Relaxed structures: Ibam Ti6Ge5(110) on Pnma NiSi(001)

2 cells of Ti6Ge5(110) on 6 of NiSi(001), with [1-11] along [010]; the film is strained by +5.0% and +0.4% in the plane and −1.4% along its normal. The learned potential PET-MAD placed the film on the substrate, for up to three pairs of terminations. DFT then relaxed up to 6 Å on each side of the interface, with the rest of the substrate held and the rest of the film rigid, and the same atoms of each slab alone.

The strained slab of Ibam Ti6Ge5(110) alone (40 Ge and 48 Ti atoms), relaxed in r2SCAN+rVV10:
88
Lattice="-9.9855 0 0 -3.3285 -10.218 0 0 0 26.88" pbc="T T F"
Ge -12.664 -8.3 6.639
Ge -11 -3.191 6.639
Ge -5.162 -8.119 6.988
Ge -3.498 -3.01 6.988
Ge -8.764 -9.895 7.766
Ge -7.1 -4.786 7.766
Ge -2.148 -6.049 7.951
Ge -0.484 -0.94 7.951
Ti -4.636 -5.522 8.102
Ti -2.971 -0.413 8.102
Ti -10.528 -8.027 8.318
Ti -9.63 -5.393 8.345
Ti -8.863 -2.917 8.318
Ti -7.966 -0.284 8.345
Ti -6.996 -7.579 8.732
Ti -5.332 -2.47 8.732
Ti -3.646 -8.565 9.085
Ti -1.981 -3.456 9.085
Ti -8.653 -9.96 10.349
Ti -6.989 -4.851 10.349
Ge -5.792 -9.363 10.445
Ge -9.203 -7.012 10.37
Ge -4.127 -4.254 10.445
Ge -7.539 -1.903 10.37
Ge -4.95 -6.753 10.454
Ge -3.285 -1.644 10.454
Ge -11.61 -9.052 10.562
Ge -9.946 -3.943 10.562
Ti -2.055 -6.182 10.661
Ti -0.391 -1.073 10.661
Ti -7.17 -7.542 11.829
Ti -5.506 -2.433 11.829
Ti -3.603 -8.495 12.267
Ti -1.939 -3.386 12.267
Ti -9.505 -5.507 12.649
Ti -7.841 -0.398 12.649
Ti -10.336 -8.06 12.657
Ti -4.47 -5.507 12.735
Ti -8.672 -2.951 12.657
Ti -2.805 -0.398 12.735
Ge -8.597 -9.967 12.834
Ge -6.933 -4.858 12.834
Ge -2.066 -6.181 13.361
Ge -0.401 -1.072 13.361
Ge -5.653 -7.944 13.785
Ge -3.988 -2.835 13.785
Ge -8.433 -7.218 14.217
Ge -6.769 -2.109 14.217
Ge -12.022 -8.979 14.639
Ge -10.358 -3.87 14.639
Ge -5.487 -5.188 15.165
Ge -3.823 -0.079 15.165
Ti -9.618 -9.664 15.263
Ti -4.564 -9.666 15.338
Ti -3.736 -7.102 15.334
Ti -7.953 -4.555 15.263
Ti -2.9 -4.557 15.338
Ti -2.071 -1.993 15.334
Ti -10.438 -6.642 15.718
Ti -8.774 -1.533 15.718
Ti -6.926 -7.612 16.146
Ti -5.262 -2.503 16.146
Ti -12.058 -8.997 17.348
Ti -10.394 -3.888 17.348
Ge -2.394 -6.11 17.429
Ge -0.73 -1.001 17.429
Ge -4.878 -8.154 17.532
Ge -3.214 -3.045 17.532
Ge -9.156 -8.355 17.552
Ge -8.357 -5.846 17.563
Ti -5.38 -5.243 17.641
Ge -7.492 -3.246 17.552
Ge -6.693 -0.737 17.563
Ti -3.716 -0.134 17.641
Ti -6.942 -7.621 19.102
Ti -10.49 -6.607 19.122
Ti -5.278 -2.513 19.102
Ti -8.826 -1.498 19.122
Ti -4.474 -9.705 19.588
Ti -3.636 -7.11 19.559
Ti -2.809 -4.596 19.588
Ti -1.971 -2.001 19.559
Ti -9.481 -9.678 19.755
Ti -7.816 -4.569 19.755
Ge -11.94 -9.05 20.106
Ge -10.276 -3.941 20.106
Ge -5.364 -5.184 20.262
Ge -3.7 -0.075 20.262
